Relaxed structures from a DFT study of RuCl3 adsorbed on Ru/Si-terminated CsCl-type RuSi(110)

They can include metastable forms and reference structures, such as a clean host or a free molecule. Learned potentials proposed many of the starting structures, and made any amorphous part.

A slab (Cl3Ru33Si32), relaxed in rev-vdW-DF2 with the first 32 atoms held:
68
Lattice="10.1525 0 0 -3.3842 9.5719 0 0 0 22.5" pbc="T T F"
Ru 0.846 1.196 6
Si 3.384 1.196 6
Ru 5.922 1.196 6
Si 8.46 1.196 6
Si 0 3.59 6
Ru 2.538 3.59 6
Si 5.076 3.59 6
Ru 7.614 3.59 6
Ru -0.846 5.982 6
Si 1.692 5.982 6
Ru 4.23 5.982 6
Si 6.768 5.982 6
Si -1.692 8.375 6
Ru 0.846 8.375 6
Si 3.384 8.375 6
Ru 5.922 8.375 6
Si 0 0 8.072
Ru 2.538 0 8.072
Si 5.076 0 8.072
Ru 7.614 0 8.072
Ru -0.846 2.393 8.072
Si 1.692 2.393 8.072
Ru 4.23 2.393 8.072
Si 6.768 2.393 8.072
Si -1.692 4.786 8.072
Ru 0.846 4.786 8.072
Si 3.384 4.786 8.072
Ru 5.922 4.786 8.072
Ru -2.538 7.179 8.072
Si 0 7.179 8.072
Ru 2.538 7.179 8.072
Si 5.076 7.179 8.072
Ru 0.846 1.197 10.075
Ru 5.922 1.196 10.071
Ru 2.509 3.611 10.094
Ru 7.616 3.592 10.098
Ru -0.846 5.982 10.101
Ru 4.231 5.982 10.075
Ru 0.844 8.373 10.097
Ru 5.952 8.354 10.094
Si 3.396 1.197 10.168
Si 8.449 1.197 10.168
Si -0.025 3.597 10.205
Si 5.08 3.579 10.168
Si 1.677 6.004 10.206
Si 6.784 5.962 10.205
Si -1.667 8.368 10.206
Si 3.381 8.386 10.168
Ru 2.556 0.049 12.12
Ru 9.289 2.346 12.121
Ru 4.228 2.395 12.107
Ru 5.884 4.754 12.121
Ru 2.578 7.212 12.12
Ru 4.233 9.57 12.107
Si 1.698 2.415 12.202
Ru 0.845 4.787 12.176
Si 3.367 4.774 12.201
Ru -2.536 7.179 12.176
Si 5.095 7.191 12.202
Si 6.763 9.552 12.201
Si 5.104 0.04 12.335
Si 6.741 2.354 12.335
Si 8.355 4.637 12.442
Si 0.107 7.331 12.445
Ru -0.845 5.984 14.145
Cl 1.064 4.636 14.534
Cl 7.401 7.335 14.534
Cl -0.842 5.988 16.44

A slab (Cl3Ru33Si32), relaxed in rev-vdW-DF2 with the first 32 atoms held:
68
Lattice="10.1525 0 0 -3.3842 9.5719 0 0 0 22.5" pbc="T T F"
Ru 0.846 1.196 6
Si 3.384 1.196 6
Ru 5.922 1.196 6
Si 8.46 1.196 6
Si 0 3.59 6
Ru 2.538 3.59 6
Si 5.076 3.59 6
Ru 7.614 3.59 6
Ru -0.846 5.982 6
Si 1.692 5.982 6
Ru 4.23 5.982 6
Si 6.768 5.982 6
Si -1.692 8.375 6
Ru 0.846 8.375 6
Si 3.384 8.375 6
Ru 5.922 8.375 6
Si 0 0 8.072
Ru 2.538 0 8.072
Si 5.076 0 8.072
Ru 7.614 0 8.072
Ru -0.846 2.393 8.072
Si 1.692 2.393 8.072
Ru 4.23 2.393 8.072
Si 6.768 2.393 8.072
Si -1.692 4.786 8.072
Ru 0.846 4.786 8.072
Si 3.384 4.786 8.072
Ru 5.922 4.786 8.072
Ru -2.538 7.179 8.072
Si 0 7.179 8.072
Ru 2.538 7.179 8.072
Si 5.076 7.179 8.072
Ru 0.816 1.218 10.094
Ru 5.926 1.201 10.097
Ru 2.538 3.59 10.076
Ru 7.616 3.592 10.101
Ru -0.847 5.981 10.098
Ru 4.26 5.962 10.094
Ru 0.847 8.377 10.071
Ru 5.923 8.376 10.076
Si 3.388 1.186 10.168
Si 8.435 1.204 10.206
Si -0.015 3.609 10.205
Si 5.092 3.568 10.206
Si 1.687 5.993 10.168
Si 6.792 5.975 10.205
Si -1.681 8.375 10.169
Si 3.373 8.376 10.168
Ru 2.535 0.002 12.108
Ru 4.191 2.359 12.121
Ru 0.884 4.816 12.121
Ru -2.521 7.224 12.121
Ru 2.54 7.177 12.107
Ru 4.213 9.523 12.121
Si 0.006 0.019 12.201
Si 1.673 2.38 12.203
Ru 9.303 2.393 12.176
Si 3.4 4.798 12.201
Ru 5.921 4.783 12.177
Si 5.07 7.157 12.203
Si 0.028 7.219 12.334
Si 1.664 9.533 12.337
Si -1.59 4.929 12.433
Si 6.659 2.238 12.453
Ru 7.617 3.594 14.146
Cl -0.633 2.236 14.534
Cl 5.704 4.935 14.535
Cl 7.643 3.63 16.441

A slab (Cl3Ru33Si32), relaxed in rev-vdW-DF2 with the first 32 atoms held:
68
Lattice="10.1525 0 0 -3.3842 9.5719 0 0 0 22.5" pbc="T T F"
Ru 0.846 1.196 6
Si 3.384 1.196 6
Ru 5.922 1.196 6
Si 8.46 1.196 6
Si 0 3.59 6
Ru 2.538 3.59 6
Si 5.076 3.59 6
Ru 7.614 3.59 6
Ru -0.846 5.982 6
Si 1.692 5.982 6
Ru 4.23 5.982 6
Si 6.768 5.982 6
Si -1.692 8.375 6
Ru 0.846 8.375 6
Si 3.384 8.375 6
Ru 5.922 8.375 6
Si 0 0 8.072
Ru 2.538 0 8.072
Si 5.076 0 8.072
Ru 7.614 0 8.072
Ru -0.846 2.393 8.072
Si 1.692 2.393 8.072
Ru 4.23 2.393 8.072
Si 6.768 2.393 8.072
Si -1.692 4.786 8.072
Ru 0.846 4.786 8.072
Si 3.384 4.786 8.072
Ru 5.922 4.786 8.072
Ru -2.538 7.179 8.072
Si 0 7.179 8.072
Ru 2.538 7.179 8.072
Si 5.076 7.179 8.072
Ru 0.841 1.194 10.07
Ru 5.913 1.198 10.105
Ru 2.565 3.563 10.114
Ru 7.597 3.606 10.106
Ru -0.861 5.995 10.08
Ru 4.226 5.992 10.115
Ru 0.87 8.363 10.104
Ru 5.908 8.363 10.085
Si 3.369 1.185 10.204
Si 8.468 1.194 10.178
Si -0.002 3.578 10.188
Si 5.107 3.563 10.21
Si 1.661 5.984 10.203
Si 6.776 5.989 10.198
Si -1.71 8.384 10.171
Si 3.39 8.382 10.208
Si 3.465 4.793 12.034
Ru 7.639 0.007 12.137
Ru 9.312 2.375 12.13
Ru 0.779 4.78 12.126
Ru 7.598 7.2 12.132
Ru -0.888 9.563 12.119
Ru 4.268 2.301 12.205
Ru 5.953 4.762 12.195
Si -0.059 7.19 12.22
Ru 2.48 7.154 12.211
Si 5.09 7.228 12.228
Si 1.722 9.528 12.191
Si 0.011 0.017 12.292
Si 6.807 2.388 12.267
Si -1.67 4.797 12.261
Si 1.67 2.478 12.455
Ru 2.813 3.998 14.01
Cl 3.84 1.959 14.619
Cl 5.206 4.867 14.575
Cl 2.156 6.224 14.594

A slab (Cl3Ru33Si32), relaxed in rev-vdW-DF2 with the first 32 atoms held:
68
Lattice="10.1525 0 0 -3.3842 9.5719 0 0 0 22.5" pbc="T T F"
Ru 0.846 1.196 6
Si 3.384 1.196 6
Ru 5.922 1.196 6
Si 8.46 1.196 6
Si 0 3.59 6
Ru 2.538 3.59 6
Si 5.076 3.59 6
Ru 7.614 3.59 6
Ru -0.846 5.982 6
Si 1.692 5.982 6
Ru 4.23 5.982 6
Si 6.768 5.982 6
Si -1.692 8.375 6
Ru 0.846 8.375 6
Si 3.384 8.375 6
Ru 5.922 8.375 6
Si 0 0 8.072
Ru 2.538 0 8.072
Si 5.076 0 8.072
Ru 7.614 0 8.072
Ru -0.846 2.393 8.072
Si 1.692 2.393 8.072
Ru 4.23 2.393 8.072
Si 6.768 2.393 8.072
Si -1.692 4.786 8.072
Ru 0.846 4.786 8.072
Si 3.384 4.786 8.072
Ru 5.922 4.786 8.072
Ru -2.538 7.179 8.072
Si 0 7.179 8.072
Ru 2.538 7.179 8.072
Si 5.076 7.179 8.072
Ru 0.819 1.223 10.114
Ru 5.94 1.18 10.106
Ru 2.543 3.591 10.069
Ru 7.624 3.587 10.105
Ru -0.87 5.994 10.104
Ru 4.245 5.994 10.085
Ru 0.86 8.363 10.081
Ru 5.927 8.366 10.115
Si 3.386 1.208 10.188
Si 8.429 1.222 10.21
Si 0.015 3.6 10.205
Si 5.068 3.592 10.178
Si 1.709 5.974 10.171
Si 6.762 5.976 10.207
Si -1.661 8.374 10.203
Si 3.376 8.369 10.199
Si 6.688 9.566 12.034
Ru 2.604 0.006 12.126
Ru 4.225 2.411 12.13
Ru 0.888 4.794 12.119
Ru 5.897 4.779 12.137
Ru 2.554 7.157 12.132
Ru 7.584 0.024 12.195
Ru 9.267 2.484 12.207
Si 8.431 4.831 12.191
Si 5.063 7.129 12.228
Ru -2.48 7.204 12.21
Si 0.059 7.167 12.219
Si 6.729 2.398 12.266
Si 3.373 4.769 12.293
Si 1.67 9.561 12.26
Si 1.715 2.309 12.456
Ru 0.57 0.792 14.009
Cl -0.456 2.83 14.619
Cl -2.15 8.14 14.591
Cl 4.947 9.492 14.575

A slab (Cl3Ru33Si32), relaxed in rev-vdW-DF2 with the first 32 atoms held:
68
Lattice="10.1525 0 0 -3.3842 9.5719 0 0 0 22.5" pbc="T T F"
Ru 0.846 1.196 6
Si 3.384 1.196 6
Ru 5.922 1.196 6
Si 8.46 1.196 6
Si 0 3.59 6
Ru 2.538 3.59 6
Si 5.076 3.59 6
Ru 7.614 3.59 6
Ru -0.846 5.982 6
Si 1.692 5.982 6
Ru 4.23 5.982 6
Si 6.768 5.982 6
Si -1.692 8.375 6
Ru 0.846 8.375 6
Si 3.384 8.375 6
Ru 5.922 8.375 6
Si 0 0 8.072
Ru 2.538 0 8.072
Si 5.076 0 8.072
Ru 7.614 0 8.072
Ru -0.846 2.393 8.072
Si 1.692 2.393 8.072
Ru 4.23 2.393 8.072
Si 6.768 2.393 8.072
Si -1.692 4.786 8.072
Ru 0.846 4.786 8.072
Si 3.384 4.786 8.072
Ru 5.922 4.786 8.072
Ru -2.538 7.179 8.072
Si 0 7.179 8.072
Ru 2.538 7.179 8.072
Si 5.076 7.179 8.072
Ru 0.832 1.185 10.085
Ru 5.946 1.185 10.103
Ru 2.533 3.588 10.069
Ru 7.605 3.591 10.105
Ru -0.863 5.999 10.106
Ru 4.258 5.956 10.114
Ru 0.832 8.387 10.081
Ru 5.918 8.385 10.116
Si 3.367 1.205 10.171
Si 8.467 1.203 10.207
Si 0.008 3.587 10.178
Si 5.061 3.579 10.204
Si 1.691 5.971 10.189
Si 6.8 5.957 10.21
Si -1.684 8.383 10.198
Si 3.354 8.377 10.203
Si 5.156 7.185 12.035
Ru 2.523 0.022 12.132
Ru -0.82 2.4 12.136
Ru 4.188 2.386 12.119
Ru 0.851 4.769 12.13
Ru 2.473 7.174 12.125
Si 0.014 0.05 12.227
Si 5.018 0.012 12.219
Si 6.799 2.349 12.189
Ru 5.962 4.694 12.206
Ru -2.507 7.156 12.195
Ru 4.171 9.549 12.21
Si 1.704 2.41 12.292
Si -1.653 4.78 12.267
Si 0.023 7.19 12.26
Si 3.362 4.871 12.457
Ru 4.509 6.385 14.012
Cl 5.532 4.344 14.619
Cl 6.903 7.253 14.576
Cl 3.857 8.614 14.587
